Relaxed point defects in FePd8 (I4/mmm)

Each is one defect in a periodic cell, named by the atoms that it adds and removes. Nearby atoms may have rearranged, and its site needn't be the most stable one. Unless it was free, the lattice is the bulk crystal's, which may come from another functional.

One Fe vacancy (Fe7Pd64, net moment 47 μB), relaxed in r2SCAN:
71
Lattice="-8.2483 0 7.7703 0 8.2483 7.7703 -16.4967 16.4967 15.5407" pbc="T T T"
Pd -1.339 1.339 1.934
Pd -2.778 2.778 3.884
Fe -4.124 4.124 5.824
Pd -8.248 2.704 7.77
Pd -5.477 2.771 7.77
Pd -8.248 5.529 7.77
Pd -5.466 5.466 7.77
Pd -2.771 5.477 7.77
Fe -8.248 8.248 7.77
Pd -5.529 8.248 7.77
Pd -2.704 8.248 7.77
Pd -9.655 4.121 9.712
Pd -6.842 4.121 9.712
Pd -4.121 6.842 9.712
Pd -9.593 6.904 9.714
Pd -6.904 6.904 9.714
Pd -9.593 9.593 9.714
Pd -6.904 9.593 9.714
Pd -4.121 9.655 9.712
Pd -11.026 5.47 11.657
Pd -8.248 5.536 11.66
Pd -10.961 8.248 11.66
Fe -8.248 8.248 11.673
Pd -5.536 8.248 11.66
Pd -11.026 11.026 11.657
Pd -8.248 10.961 11.66
Pd -5.47 11.026 11.657
Pd -12.369 6.842 13.599
Pd -9.587 6.909 13.606
Pd -9.587 9.587 13.606
Pd -6.909 9.587 13.606
Pd -12.369 9.655 13.599
Fe -12.372 12.372 13.594
Pd -9.655 12.369 13.599
Pd -6.842 12.369 13.599
Pd -16.497 10.967 15.541
Pd -13.715 11.03 15.541
Pd -11.02 11.02 15.541
Pd -13.725 13.725 15.541
Pd -11.03 13.715 15.541
Pd -16.497 13.793 15.541
Pd -13.793 16.497 15.541
Pd -10.967 16.497 15.541
Pd -17.903 12.376 17.482
Pd -15.09 12.376 17.482
Fe -12.372 12.372 17.487
Pd -12.376 15.09 17.482
Pd -17.836 15.158 17.475
Pd -15.158 15.158 17.475
Pd -15.158 17.836 17.475
Pd -12.376 17.903 17.482
Pd -19.275 13.719 19.425
Pd -13.719 13.719 19.425
Pd -16.497 13.784 19.421
Pd -19.209 16.497 19.421
Fe -16.497 16.497 19.409
Pd -13.784 16.497 19.421
Pd -16.497 19.209 19.421
Pd -13.719 19.275 19.425
Pd -20.624 15.09 21.369
Pd -17.841 15.152 21.367
Pd -15.152 15.152 21.367
Pd -17.841 17.841 21.367
Pd -15.152 17.841 21.367
Pd -20.624 17.903 21.369
Pd -17.903 20.624 21.369
Pd -15.09 20.624 21.369
Pd -19.278 19.278 23.311
Fe -20.621 20.621 25.257
Pd -21.967 21.967 27.197
Pd -23.406 23.406 29.147
